Relaxed surfaces of MgPtTeO6 (P-31c)

Miller indices refer to the conventional cell with roughly a = 5.1 Å, c = 9.0 Å. A slab's termination, or an adsorbate's site, needn't be the most stable one. Unless it was free, the lattice is the bulk crystal's, which may come from another functional.

A (0001) slab (8 Mg, 48 O, 8 Pt and 8 Te atoms), relaxed in r2SCAN:
72
Lattice="5.1275 0 0 0 8.881 0 0 0 32.2422" pbc="T T F"
O 4.198 1.672 8.275
O 1.588 2.82 8.328
O 4.44 4.45 8.314
O 1.631 6.065 8.303
O 4.177 7.247 8.259
O 1.903 8.834 8.269
Mg 0.005 0.017 8.789
Te 5.121 3.028 9.34
Te 2.571 7.327 9.337
Pt 2.561 1.487 9.372
Pt 0.004 5.914 9.402
O 0.763 1.437 10.327
O 3.518 8.795 10.297
O 3.49 2.931 10.431
O 0.887 7.523 10.351
O 0.788 4.397 10.483
O 3.381 5.988 10.459
Mg 2.566 4.423 11.582
Mg 0.004 0.009 11.754
O 1.817 0.046 12.814
O 4.191 1.531 12.836
O 1.697 2.847 12.813
O 4.348 4.481 12.834
O 1.622 5.986 12.81
O 4.269 7.309 12.832
Te 2.563 1.484 13.888
Pt 0 2.961 13.88
Te 0 5.917 13.875
Pt 2.564 7.4 13.88
O 3.339 0.044 14.936
O 0.929 1.52 14.93
O 3.417 2.876 14.933
O 0.783 4.484 14.926
O 3.497 5.969 14.932
O 0.855 7.309 14.929
Mg 2.565 4.45 16.117
Mg 5.126 8.872 16.126
O 4.274 1.565 17.309
O 1.634 2.921 17.312
O 4.353 4.396 17.306
O 1.709 6.012 17.313
O 4.195 7.353 17.31
O 1.781 8.837 17.316
Pt 2.564 1.479 18.362
Te 0 2.957 18.354
Pt 0 5.922 18.362
Te 2.563 7.405 18.367
O 0.867 1.593 19.429
O 3.5 2.909 19.406
O 0.747 4.395 19.428
O 3.422 6.012 19.41
O 0.942 7.335 19.432
O 3.343 8.84 19.408
Mg 2.56 4.431 20.488
Mg 5.125 0.017 20.66
O 1.776 0.044 21.759
O 4.201 1.51 21.811
O 4.31 7.333 21.784
O 1.8 3.004 21.915
O 4.173 4.527 21.945
O 1.677 5.799 21.891
Pt 2.56 7.408 22.84
Te 2.57 1.413 22.902
Pt 0.003 2.953 22.87
Te 5.121 5.994 22.905
Mg 2.558 4.423 23.453
O 0.976 1.62 23.915
O 0.933 7.257 23.94
O 3.252 8.872 23.928
O 3.493 2.768 23.968
O 0.661 4.488 23.973
O 3.515 6.074 23.983

A (0001) slab (4 Mg, 24 O, 4 Pt and 4 Te atoms), relaxed in r2SCAN with the first 18 atoms held:
36
Lattice="5.1275 0 0 -2.5637 4.4405 0 0 0 31.054" pbc="T T F"
O -0.857 1.572 11.641
O 1.631 2.913 11.641
O -0.774 4.397 11.641
Pt 2.564 1.48 12.693
Te 0 2.96 12.693
O 0.857 1.572 13.745
O -1.631 2.913 13.745
O 0.774 4.397 13.745
Mg 0 0 14.933
O 1.79 0.044 16.121
O 4.195 1.528 16.121
O 1.707 2.869 16.121
Te 2.564 1.48 17.173
Pt 0 2.96 17.173
O 3.338 0.044 18.225
O 0.933 1.528 18.225
O 3.421 2.869 18.225
Mg 0 0 19.413
O -0.942 1.635 7.156
O 1.618 2.807 7.156
O -0.677 4.438 7.156
Te 2.564 1.48 8.163
Pt 0 2.96 8.221
O 3.359 0.049 9.267
O 0.927 1.507 9.267
O 3.405 2.884 9.267
Mg 0 0 10.38
O 1.52 0.106 20.852
O 4.275 1.263 20.852
O 1.896 3.071 20.852
Te 0 2.96 21.705
Pt 2.564 1.48 21.843
Mg 0 0 22.416
O 0.904 1.697 22.925
O -1.546 2.809 22.925
O 0.642 4.375 22.925
